Relaxed surfaces of Cr3O5 (Cmcm)

Miller indices refer to the conventional cell with roughly a = 3.8 Å, b = 9.5 Å, c = 9.5 Å. A slab's termination, or an adsorbate's site, needn't be the most stable one. Unless it was free, the lattice is the bulk crystal's, which may come from another functional.

A (110) slab (18 Cr and 30 O atoms, net moment 48 μB), relaxed in r2SCAN+rVV10 with the first 16 atoms held:
48
Lattice="5.0845 0 0 0 9.5443 0 0 0 23.4575" pbc="T T F"
O 4.637 5.444 10.634
O 4.637 8.872 10.634
O 0.145 2.386 10.87
Cr 0.629 7.158 11.063
Cr 1.063 0.576 11.235
Cr 1.063 4.196 11.235
O 1.864 5.874 11.554
O 1.864 8.442 11.554
O 2.742 1.102 11.904
O 2.742 3.67 11.904
Cr 3.542 5.348 12.222
Cr 3.542 8.968 12.222
Cr 3.977 2.386 12.395
O 4.461 7.158 12.588
O 5.053 0.672 12.823
O 5.053 4.1 12.823
O 1.017 5.472 7.219
O 1.017 8.844 7.219
O 1.612 2.386 7.523
Cr 1.985 7.158 7.72
Cr 2.405 0.589 7.803
Cr 2.405 4.184 7.803
O 3.292 5.87 8.026
O 3.292 8.446 8.026
O 4.171 1.116 8.308
O 4.171 3.656 8.308
Cr 4.942 5.347 8.68
Cr 4.942 8.97 8.68
Cr 0.298 2.386 8.867
O 0.718 7.158 9.123
O 1.346 0.658 9.344
O 1.346 4.114 9.344
O 3.259 5.43 14.113
O 3.259 8.886 14.113
O 3.888 2.386 14.334
Cr 4.308 7.158 14.591
Cr 4.748 0.575 14.777
Cr 4.748 4.198 14.777
O 0.435 5.888 15.15
O 0.435 8.428 15.15
O 1.313 1.098 15.432
O 1.313 3.674 15.432
Cr 2.621 2.386 15.737
Cr 2.2 5.361 15.655
Cr 2.2 8.956 15.655
O 2.993 7.158 15.934
O 3.588 0.7 16.238
O 3.588 4.072 16.238

A (100) slab (36 Cr and 60 O atoms, net moment 96 μB), relaxed in r2SCAN+rVV10 with the first 32 atoms held:
96
Lattice="9.448 0 0 0 9.5443 0 0 0 23.682" pbc="T T F"
Cr 8.114 0.576 10.901
O 2.96 0.672 10.901
O 0.473 1.102 10.901
Cr 1.801 2.386 10.901
O 7.125 2.386 10.901
O 0.473 3.67 10.901
O 2.96 4.1 10.901
Cr 8.114 4.196 10.901
Cr 1.334 5.348 10.901
O 6.488 5.444 10.901
O 8.975 5.874 10.901
O 2.323 7.158 10.901
Cr 7.646 7.158 10.901
O 8.975 8.442 10.901
O 6.488 8.872 10.901
Cr 1.334 8.968 10.901
Cr 3.39 0.576 12.781
O 7.684 0.672 12.781
O 5.197 1.102 12.781
O 2.401 2.386 12.781
Cr 6.525 2.386 12.781
O 5.197 3.67 12.781
O 7.684 4.1 12.781
Cr 3.39 4.196 12.781
Cr 6.058 5.348 12.781
O 1.764 5.444 12.781
O 4.251 5.874 12.781
Cr 2.922 7.158 12.781
O 7.047 7.158 12.781
O 4.251 8.442 12.781
O 1.764 8.872 12.781
Cr 6.058 8.968 12.781
O 0.449 1.102 6.973
O 0.449 3.671 6.973
O 8.999 5.874 6.973
O 8.999 8.443 6.973
Cr 8.088 0.579 7.198
O 2.868 0.701 7.188
O 7.258 2.386 7.25
O 2.868 4.072 7.188
Cr 8.088 4.193 7.198
Cr 1.36 5.352 7.198
O 6.58 5.473 7.188
O 2.19 7.158 7.25
O 6.58 8.844 7.188
Cr 1.36 8.965 7.198
Cr 1.782 2.386 7.259
Cr 7.666 7.158 7.259
Cr 3.398 0.589 8.973
O 7.677 0.651 9.033
O 5.2 1.106 8.97
Cr 6.532 2.386 8.986
O 5.2 3.666 8.97
O 7.677 4.121 9.033
Cr 3.398 4.183 8.973
O 1.771 5.423 9.033
Cr 6.05 5.361 8.973
O 4.248 5.878 8.97
Cr 2.916 7.158 8.986
O 4.248 8.438 8.97
O 1.771 8.893 9.033
Cr 6.05 8.955 8.973
O 2.424 2.386 9.056
O 7.024 7.158 9.056
O 2.953 0.651 14.649
O 7.148 2.386 14.626
O 2.953 4.121 14.649
O 6.495 5.423 14.649
O 2.3 7.158 14.626
O 6.495 8.893 14.649
Cr 8.122 0.589 14.709
O 0.476 1.106 14.712
Cr 1.808 2.386 14.696
O 0.476 3.666 14.712
Cr 8.122 4.183 14.709
Cr 1.326 5.361 14.709
O 8.972 5.878 14.712
Cr 7.64 7.158 14.696
O 8.972 8.438 14.712
Cr 1.326 8.955 14.709
O 2.534 2.386 16.432
Cr 6.506 2.386 16.423
Cr 2.942 7.158 16.423
O 6.914 7.158 16.432
Cr 3.364 0.579 16.484
O 7.592 0.701 16.494
O 7.592 4.072 16.494
Cr 3.364 4.193 16.484
Cr 6.084 5.352 16.484
O 1.856 5.473 16.494
O 1.856 8.844 16.494
Cr 6.084 8.965 16.484
O 5.173 1.102 16.709
O 5.173 3.671 16.709
O 4.275 5.874 16.709
O 4.275 8.443 16.709

A (023) slab (24 Cr and 40 O atoms, net moment 64 μB), relaxed in r2SCAN+rVV10:
64
Lattice="3.7608 0 0 1.8804 17.0862 0 0 0 24.5526" pbc="T T F"
O 3.761 2.76 7.189
O 1.88 8.076 7.595
O 3.761 5.821 7.756
O 1.88 0.636 7.954
Cr 1.88 6.345 8.026
O 1.88 11.732 8.029
Cr 3.761 1.175 8.102
Cr 1.88 9.737 8.303
Cr 3.761 12.135 8.436
Cr 3.761 3.954 8.504
O 3.761 10.077 8.53
O 1.88 4.356 8.756
O 3.761 14.03 8.847
Cr 3.761 15.973 8.78
O 1.88 16.381 9.008
O 3.761 2.327 9.514
O 1.88 6.66 9.797
O 3.761 11.985 10.248
O 1.88 9.68 10.258
O 3.761 4.594 10.583
Cr 3.761 10.15 10.605
Cr 1.88 4.979 10.707
O 3.761 15.832 10.712
Cr 3.761 13.793 10.784
O 1.88 14.098 11.13
Cr 1.88 16.143 11.054
Cr 1.88 7.846 11.243
Cr 3.761 2.695 11.352
O 3.761 8.26 11.382
O 3.761 0.86 11.632
O 1.88 3.183 11.698
O 1.88 6.196 12.149
O 3.761 10.569 12.403
O 3.761 13.583 12.855
O 1.88 15.906 12.921
O 1.88 8.505 13.17
Cr 1.88 14.07 13.201
Cr 3.761 8.919 13.31
O 3.761 2.667 13.423
Cr 3.761 0.622 13.498
O 1.88 0.934 13.841
Cr 1.88 2.972 13.769
Cr 3.761 11.786 13.845
Cr 1.88 6.615 13.947
O 1.88 12.171 13.97
O 1.88 4.78 14.305
O 3.761 7.085 14.294
O 3.761 10.105 14.756
O 1.88 14.438 15.039
O 3.761 0.384 15.545
O 1.88 2.735 15.706
Cr 1.88 0.792 15.772
O 3.761 12.409 15.796
O 1.88 6.688 16.023
Cr 1.88 12.812 16.049
Cr 1.88 4.63 16.117
Cr 3.761 7.028 16.25
O 3.761 5.033 16.524
Cr 3.761 10.42 16.526
Cr 1.88 15.59 16.451
O 3.761 16.129 16.598
O 1.88 10.944 16.797
O 3.761 8.689 16.958
O 1.88 14.005 17.364

A (011) slab (24 Cr and 40 O atoms, net moment 64 μB), relaxed in r2SCAN+rVV10:
64
Lattice="3.7608 0 0 0 13.4297 0 0 0 27.7651" pbc="T T F"
O 0 10.07 7.296
O 1.88 12.296 7.551
Cr 1.88 10.537 7.66
Cr 0 8.152 7.882
O 1.88 8.437 7.951
O 0 6.386 8.205
Cr 1.88 0.325 8.607
O 1.88 2.302 8.724
O 0 0.581 8.885
Cr 0 2.603 9.191
O 1.88 10.466 9.467
O 0 8.295 9.783
O 0 4.337 9.967
Cr 0 6.215 9.99
Cr 1.88 8.636 10.028
O 1.88 6.638 10.483
O 1.88 13.292 10.507
Cr 0 0.246 10.939
O 0 2.114 10.945
Cr 1.88 11.307 11.141
O 0 11.674 11.343
O 1.88 9.51 11.688
Cr 0 3.817 11.808
O 0 5.82 12.087
O 1.88 4.04 12.192
Cr 1.88 6.059 12.495
O 0 0.297 12.769
O 1.88 11.566 13.152
Cr 0 11.928 13.376
O 1.88 7.69 13.475
Cr 1.88 9.526 13.55
O 0 3.206 13.794
O 0 9.952 13.972
Cr 1.88 3.631 14.215
O 1.88 5.467 14.29
Cr 0 1.229 14.389
O 1.88 1.591 14.613
O 0 12.86 14.996
Cr 1.88 7.098 15.27
O 1.88 9.117 15.573
O 0 7.338 15.678
Cr 0 9.341 15.957
O 1.88 3.647 16.078
O 0 1.483 16.422
Cr 1.88 1.85 16.624
O 0 11.043 16.82
Cr 0 12.912 16.827
O 1.88 6.52 17.282
O 1.88 13.295 17.258
Cr 1.88 4.521 17.737
Cr 0 6.942 17.775
O 0 8.82 17.798
O 0 4.862 17.982
O 1.88 2.692 18.298
Cr 0 10.554 18.574
O 0 12.577 18.88
O 1.88 10.855 19.041
Cr 1.88 12.833 19.158
O 0 6.771 19.56
O 1.88 4.721 19.814
Cr 0 5.005 19.883
Cr 1.88 2.62 20.106
O 1.88 0.862 20.214
O 0 3.088 20.469
